Relaxed structures from a DFT study of CH3CH adsorbed on Si-terminated MnP-type RhSi(011) (axes b < a < c)

They can include metastable forms and reference structures, such as a clean host or a free molecule. Learned potentials proposed many of the starting structures, and made any amorphous part.

A slab (C2H4Rh48Si48), relaxed in rev-vdW-DF2 with the first 48 atoms held:
102
Lattice="13.2151 0 0 -5.5688 11.9845 0 0 0 22.5" pbc="T T F"
Si 12.645 1.027 6
Si 5.431 1.414 6
Si 7.949 4.023 6
Si 0.735 4.41 6
Si 3.253 7.019 6
Si 9.255 7.406 6
Si -1.443 10.016 6
Si 4.559 10.403 6
Rh 10.353 0.718 6.726
Rh 1.421 2.201 6.726
Rh 5.657 3.714 6.726
Rh 9.94 5.197 6.726
Rh 0.961 6.71 6.726
Rh 5.244 8.194 6.726
Rh -3.735 9.707 6.726
Rh 0.548 11.19 6.726
Rh 3.475 0.243 6.992
Rh 7.711 1.756 6.992
Rh -1.221 3.239 6.992
Rh 3.015 4.752 6.992
Rh 7.298 6.235 6.992
Rh -1.681 7.748 6.992
Rh 2.602 9.231 6.992
Rh 6.838 10.744 6.992
Si 3.701 2.543 7.718
Si 9.702 2.93 7.718
Si -0.995 5.539 7.718
Si 5.006 5.926 7.718
Si 7.524 8.535 7.718
Si 0.31 8.922 7.718
Si 2.828 11.531 7.718
Si -4.386 11.918 7.718
Si 0.161 2.173 8.795
Si 6.162 2.559 8.795
Si 8.68 5.169 8.795
Si 1.466 5.556 8.795
Si 3.984 8.165 8.795
Si -3.23 8.552 8.795
Si -0.712 11.161 8.795
Si 5.289 11.548 8.795
Rh 6.848 0.35 9.521
Rh 11.084 1.863 9.521
Rh 2.152 3.346 9.521
Rh 6.388 4.859 9.521
Rh -2.544 6.343 9.521
Rh 1.692 7.856 9.521
Rh 5.975 9.339 9.521
Rh -3.004 10.852 9.521
Rh 8.437 2.918 9.727
Rh -0.474 4.392 9.733
Rh 3.745 5.923 9.715
Rh 8.044 7.387 9.728
Rh -0.952 8.91 9.732
Rh 3.351 10.383 9.733
Rh 7.568 11.906 9.733
Rh 4.242 1.427 9.774
Si 9.124 0.707 10.48
Si 1.926 1.089 10.473
Si 4.439 3.733 10.491
Si 10.446 4.078 10.476
Si -0.269 6.7 10.482
Si 5.749 7.074 10.491
Si 8.246 9.694 10.485
Si 1.059 10.065 10.48
Si 5.615 0.421 11.651
Si 11.701 0.786 11.664
Si 0.914 3.455 11.662
Si 6.976 3.813 11.654
Si 9.428 6.455 11.664
Si 2.313 6.772 11.659
Si 4.745 9.437 11.674
Si -2.385 9.771 11.665
Rh 3.3 0.157 12.241
Rh 3.027 4.555 12.211
Rh 7.132 6.156 12.248
Rh 7.699 1.572 12.255
Rh -1.389 3.16 12.257
Rh -1.684 7.565 12.264
Rh 2.441 9.147 12.259
Rh 6.831 10.559 12.267
Rh 0.71 1.166 12.493
Rh 5.034 2.568 12.515
Rh 9.223 4.157 12.488
Rh 0.314 5.626 12.497
Rh 4.525 7.138 12.5
Rh 8.834 8.63 12.501
Rh -0.158 10.143 12.503
Rh 4.138 11.623 12.499
Si 9.927 1.949 13.029
Si 2.701 2.349 13.046
Si -1.995 5.333 13.04
Si 0.547 7.929 13.043
Si -4.157 10.935 13.044
Si 1.843 11.32 13.045
Si 6.527 8.312 13.06
Si 5.216 4.969 13.254
C 5.578 3.592 14.419
H 6.658 3.442 14.562
H 3.699 3.36 15.493
C 4.766 3.102 15.585
H 4.842 2.008 15.708
H 5.148 3.556 16.518

A slab (C2H4Rh48Si48), relaxed in rev-vdW-DF2 with the first 48 atoms held:
102
Lattice="13.2151 0 0 -5.5688 11.9845 0 0 0 22.5" pbc="T T F"
Si 12.645 1.027 6
Si 5.431 1.414 6
Si 7.949 4.023 6
Si 0.735 4.41 6
Si 3.253 7.019 6
Si 9.255 7.406 6
Si -1.443 10.016 6
Si 4.559 10.403 6
Rh 10.353 0.718 6.726
Rh 1.421 2.201 6.726
Rh 5.657 3.714 6.726
Rh 9.94 5.197 6.726
Rh 0.961 6.71 6.726
Rh 5.244 8.194 6.726
Rh -3.735 9.707 6.726
Rh 0.548 11.19 6.726
Rh 3.475 0.243 6.992
Rh 7.711 1.756 6.992
Rh -1.221 3.239 6.992
Rh 3.015 4.752 6.992
Rh 7.298 6.235 6.992
Rh -1.681 7.748 6.992
Rh 2.602 9.231 6.992
Rh 6.838 10.744 6.992
Si 3.701 2.543 7.718
Si 9.702 2.93 7.718
Si -0.995 5.539 7.718
Si 5.006 5.926 7.718
Si 7.524 8.535 7.718
Si 0.31 8.922 7.718
Si 2.828 11.531 7.718
Si -4.386 11.918 7.718
Si 0.161 2.173 8.795
Si 6.162 2.559 8.795
Si 8.68 5.169 8.795
Si 1.466 5.556 8.795
Si 3.984 8.165 8.795
Si -3.23 8.552 8.795
Si -0.712 11.161 8.795
Si 5.289 11.548 8.795
Rh 6.848 0.35 9.521
Rh 11.084 1.863 9.521
Rh 2.152 3.346 9.521
Rh 6.388 4.859 9.521
Rh -2.544 6.343 9.521
Rh 1.692 7.856 9.521
Rh 5.975 9.339 9.521
Rh -3.004 10.852 9.521
Rh 8.437 2.921 9.725
Rh -0.473 4.392 9.733
Rh 3.745 5.922 9.714
Rh 8.045 7.387 9.729
Rh -0.952 8.911 9.732
Rh 3.351 10.383 9.733
Rh 7.569 11.906 9.732
Rh 4.242 1.427 9.777
Si 9.127 0.707 10.473
Si 1.927 1.089 10.479
Si 4.442 3.731 10.495
Si 10.445 4.078 10.477
Si -0.271 6.701 10.48
Si 5.752 7.072 10.485
Si 8.247 9.694 10.483
Si 1.057 10.066 10.479
Si 5.609 0.43 11.656
Si 11.704 0.784 11.661
Si 0.914 3.448 11.664
Si 6.963 3.807 11.667
Si 9.426 6.453 11.664
Si 2.307 6.771 11.657
Si 4.744 9.436 11.671
Si -2.387 9.771 11.665
Rh 3.298 0.157 12.25
Rh 7.703 1.568 12.235
Rh 3.017 4.554 12.203
Rh 7.129 6.155 12.249
Rh -1.391 3.16 12.256
Rh -1.687 7.564 12.263
Rh 2.438 9.146 12.256
Rh 6.831 10.556 12.264
Rh 0.707 1.164 12.497
Rh 5.019 2.577 12.53
Rh 9.216 4.153 12.489
Rh 0.312 5.624 12.493
Rh 4.52 7.139 12.487
Rh 8.834 8.629 12.5
Rh -0.16 10.144 12.502
Rh 4.139 11.62 12.492
Si 9.93 1.943 13.02
Si -1.998 5.331 13.039
Si 0.543 7.929 13.04
Si -4.16 10.933 13.046
Si 1.844 11.321 13.036
Si 2.697 2.348 13.068
Si 6.526 8.31 13.058
Si 5.218 4.98 13.25
C 5.381 3.646 14.498
H 7.545 3.578 14.727
H 4.465 3.463 15.075
C 6.626 3.277 15.255
H 6.686 2.192 15.446
H 6.614 3.784 16.238

A slab (C2H4Rh48Si48), relaxed in rev-vdW-DF2 with the first 48 atoms held:
102
Lattice="13.2151 0 0 -5.5688 11.9845 0 0 0 22.5" pbc="T T F"
Si 12.645 1.027 6
Si 5.431 1.414 6
Si 7.949 4.023 6
Si 0.735 4.41 6
Si 3.253 7.019 6
Si 9.255 7.406 6
Si -1.443 10.016 6
Si 4.559 10.403 6
Rh 10.353 0.718 6.726
Rh 1.421 2.201 6.726
Rh 5.657 3.714 6.726
Rh 9.94 5.197 6.726
Rh 0.961 6.71 6.726
Rh 5.244 8.194 6.726
Rh -3.735 9.707 6.726
Rh 0.548 11.19 6.726
Rh 3.475 0.243 6.992
Rh 7.711 1.756 6.992
Rh -1.221 3.239 6.992
Rh 3.015 4.752 6.992
Rh 7.298 6.235 6.992
Rh -1.681 7.748 6.992
Rh 2.602 9.231 6.992
Rh 6.838 10.744 6.992
Si 3.701 2.543 7.718
Si 9.702 2.93 7.718
Si -0.995 5.539 7.718
Si 5.006 5.926 7.718
Si 7.524 8.535 7.718
Si 0.31 8.922 7.718
Si 2.828 11.531 7.718
Si -4.386 11.918 7.718
Si 0.161 2.173 8.795
Si 6.162 2.559 8.795
Si 8.68 5.169 8.795
Si 1.466 5.556 8.795
Si 3.984 8.165 8.795
Si -3.23 8.552 8.795
Si -0.712 11.161 8.795
Si 5.289 11.548 8.795
Rh 6.848 0.35 9.521
Rh 11.084 1.863 9.521
Rh 2.152 3.346 9.521
Rh 6.388 4.859 9.521
Rh -2.544 6.343 9.521
Rh 1.692 7.856 9.521
Rh 5.975 9.339 9.521
Rh -3.004 10.852 9.521
Rh 4.224 1.395 9.733
Rh 8.447 2.927 9.739
Rh -0.471 4.385 9.724
Rh 3.745 5.914 9.731
Rh 8.049 7.387 9.728
Rh 3.352 10.383 9.73
Rh 7.569 11.909 9.732
Rh -0.953 8.907 9.765
Si 9.13 0.708 10.487
Si 1.932 1.08 10.483
Si 4.428 3.702 10.482
Si 10.473 4.076 10.492
Si -0.286 6.697 10.476
Si 5.753 7.078 10.474
Si 8.255 9.695 10.48
Si 1.067 10.072 10.472
Si 9.468 6.408 11.634
Si 5.621 0.467 11.665
Si 11.711 0.805 11.674
Si 0.911 3.451 11.664
Si 7.006 3.782 11.663
Si 2.313 6.781 11.662
Si 4.748 9.455 11.665
Si -2.377 9.786 11.657
Rh 7.145 6.159 12.241
Rh 3.322 0.166 12.266
Rh 7.716 1.574 12.267
Rh -1.385 3.164 12.29
Rh 3.013 4.576 12.256
Rh -1.745 7.567 12.316
Rh 2.447 9.148 12.257
Rh 6.847 10.565 12.262
Rh 0.293 5.621 12.448
Rh 0.725 1.162 12.506
Rh 5.016 2.643 12.505
Rh 9.229 4.154 12.46
Rh 4.545 7.158 12.495
Rh 8.853 8.625 12.493
Rh -0.15 10.144 12.482
Rh 4.151 11.628 12.505
Si 2.715 2.344 13.041
Si 5.247 4.949 13.04
Si 0.547 7.92 13.017
Si 6.547 8.33 13.03
Si -4.146 10.934 13.045
Si 1.844 11.325 13.036
Si 9.943 1.953 13.064
Si -1.99 5.307 13.291
C -2.325 6.768 14.37
H 9.81 6.921 14.52
H -0.445 7.014 15.442
C -1.511 7.279 15.531
H -1.575 8.375 15.63
H -1.888 6.842 16.473
